Relaxed structures from a DFT study of atomic O adsorbed on Si-terminated TaSi2(10-12)

They can include metastable forms and reference structures, such as a clean host or a free molecule. Learned potentials proposed many of the starting structures, and made any amorphous part.

A slab (OSi60Ta27), relaxed in rev-vdW-DF2 with the first 45 atoms held:
88
Lattice="14.3049 0 0 -4.6427 10.6756 0 0 0 20" pbc="T T F"
Si 10.787 1.638 6
Si 6.519 2.264 6.038
Si -0.298 5.197 6
Si 9.74 5.822 6.038
Si 2.923 8.755 6
Si -1.344 9.381 6.038
Si 13.721 0.529 6.488
Si 2.636 4.087 6.488
Si 5.857 7.646 6.488
Ta 8.317 0.564 6.88
Si 4.068 1.101 6.86
Ta 11.538 4.123 6.88
Si 7.289 4.66 6.86
Ta 0.454 7.681 6.88
Si 10.509 8.218 6.86
Ta 0.257 3.004 7.31
Ta 3.478 6.563 7.31
Ta 6.698 10.121 7.31
Ta 1.67 0.107 7.74
Ta 4.891 3.665 7.74
Ta 8.112 7.224 7.74
Si 9.069 3.049 7.759
Si -2.015 6.607 7.759
Si 1.205 10.166 7.759
Si 12.182 1.921 8.132
Si 1.098 5.48 8.132
Si 4.319 9.038 8.132
Si 6.761 2.045 8.581
Si 2.493 2.671 8.62
Si 9.981 5.604 8.581
Si 5.714 6.229 8.62
Si -1.103 9.162 8.581
Si 8.935 9.788 8.62
Si 9.695 0.936 9.069
Si -1.389 4.494 9.069
Si 1.831 8.053 9.069
Si 0.042 1.508 9.442
Si 3.263 5.067 9.442
Si 6.483 8.625 9.442
Ta 4.291 0.971 9.461
Ta 7.512 4.53 9.461
Ta 10.733 8.088 9.461
Ta 10.536 3.411 9.891
Ta -0.548 6.97 9.891
Ta 2.672 10.528 9.891
Ta 11.951 0.519 10.336
Si 5.05 3.442 10.311
Ta 0.865 4.066 10.303
Si 8.259 6.999 10.313
Ta 4.084 7.632 10.297
Si -2.8 10.559 10.319
Si 8.179 2.33 10.702
Si 11.404 5.878 10.69
Si 0.322 9.441 10.69
Si 2.743 2.48 11.239
Si 12.784 3.078 11.179
Si 1.685 6.634 11.166
Si 9.159 9.546 11.162
Si 4.919 10.206 11.178
Si 5.924 6.019 11.254
Si 5.643 1.364 11.719
Si 8.866 4.914 11.719
Si -2.192 8.426 11.669
Ta 0.333 1.388 12.035
Ta 3.513 4.978 12.02
Ta 6.708 8.518 12.023
Si 10.387 1.939 12.179
Si -0.679 5.476 12.22
Si 2.537 9.047 12.212
Ta 3.285 0.241 12.439
Ta 6.536 3.792 12.388
Ta 9.777 7.323 12.375
Ta 7.911 0.919 12.846
Ta 11.143 4.46 12.821
Ta 0.04 8.05 12.844
Si 1.143 3.823 12.948
Si 4.331 7.411 12.931
Si 12.352 0.174 13.045
Si 7.368 6.22 13.245
Si 4.169 2.679 13.267
O 1.469 0.2 13.499
Si 9.877 9.671 13.485
Si 12.678 2.562 13.584
Si 8.87 3.315 13.619
Si 1.708 6.234 13.572
Si -2.204 6.851 13.624
Si 4.944 9.802 13.579
Si 0.992 10.45 13.62

A slab (OSi60Ta27), relaxed in rev-vdW-DF2 with the first 45 atoms held:
88
Lattice="14.3049 0 0 -4.6427 10.6756 0 0 0 20" pbc="T T F"
Si 10.787 1.638 6
Si 6.519 2.264 6.038
Si -0.298 5.197 6
Si 9.74 5.822 6.038
Si 2.923 8.755 6
Si -1.344 9.381 6.038
Si 13.721 0.529 6.488
Si 2.636 4.087 6.488
Si 5.857 7.646 6.488
Ta 8.317 0.564 6.88
Si 4.068 1.101 6.86
Ta 11.538 4.123 6.88
Si 7.289 4.66 6.86
Ta 0.454 7.681 6.88
Si 10.509 8.218 6.86
Ta 0.257 3.004 7.31
Ta 3.478 6.563 7.31
Ta 6.698 10.121 7.31
Ta 1.67 0.107 7.74
Ta 4.891 3.665 7.74
Ta 8.112 7.224 7.74
Si 9.069 3.049 7.759
Si -2.015 6.607 7.759
Si 1.205 10.166 7.759
Si 12.182 1.921 8.132
Si 1.098 5.48 8.132
Si 4.319 9.038 8.132
Si 6.761 2.045 8.581
Si 2.493 2.671 8.62
Si 9.981 5.604 8.581
Si 5.714 6.229 8.62
Si -1.103 9.162 8.581
Si 8.935 9.788 8.62
Si 9.695 0.936 9.069
Si -1.389 4.494 9.069
Si 1.831 8.053 9.069
Si 0.042 1.508 9.442
Si 3.263 5.067 9.442
Si 6.483 8.625 9.442
Ta 4.291 0.971 9.461
Ta 7.512 4.53 9.461
Ta 10.733 8.088 9.461
Ta 10.536 3.411 9.891
Ta -0.548 6.97 9.891
Ta 2.672 10.528 9.891
Ta 11.958 0.512 10.311
Si 5.044 3.44 10.309
Ta 0.853 4.083 10.312
Si 8.27 7.001 10.311
Ta 4.085 7.635 10.308
Si -2.83 10.573 10.316
Si 8.18 2.318 10.69
Si 11.4 5.886 10.715
Si 0.324 9.439 10.698
Si 12.767 3.08 11.196
Si 5.918 6.013 11.235
Si 1.693 6.639 11.17
Si 4.917 10.199 11.172
Si 2.692 2.467 11.264
Si 9.173 9.558 11.274
Si -2.157 8.47 11.598
Si 5.656 1.361 11.703
Si 8.853 4.896 11.694
Ta 0.27 1.397 12.032
Ta 3.511 4.972 12.033
Ta 6.738 8.524 12.02
Si 10.402 1.928 12.223
Si -0.692 5.509 12.204
Si 2.538 9.037 12.202
Ta 3.338 0.237 12.374
Ta 6.546 3.78 12.377
Ta 9.766 7.321 12.419
Ta 7.912 0.914 12.836
Si 1.118 3.818 12.937
Ta 11.1 4.527 12.873
Ta 0.053 8.037 12.854
Si 12.183 0.272 12.963
Si 4.357 7.393 12.95
Si 4.159 2.66 13.24
Si 7.326 6.22 13.226
Si -3.611 9.799 13.266
Si 12.722 2.658 13.606
Si 8.849 3.294 13.628
Si 1.743 6.255 13.572
Si 4.909 9.769 13.577
Si 1.015 10.445 13.617
Si -2.319 7.663 13.902
O 10.91 6.316 13.996
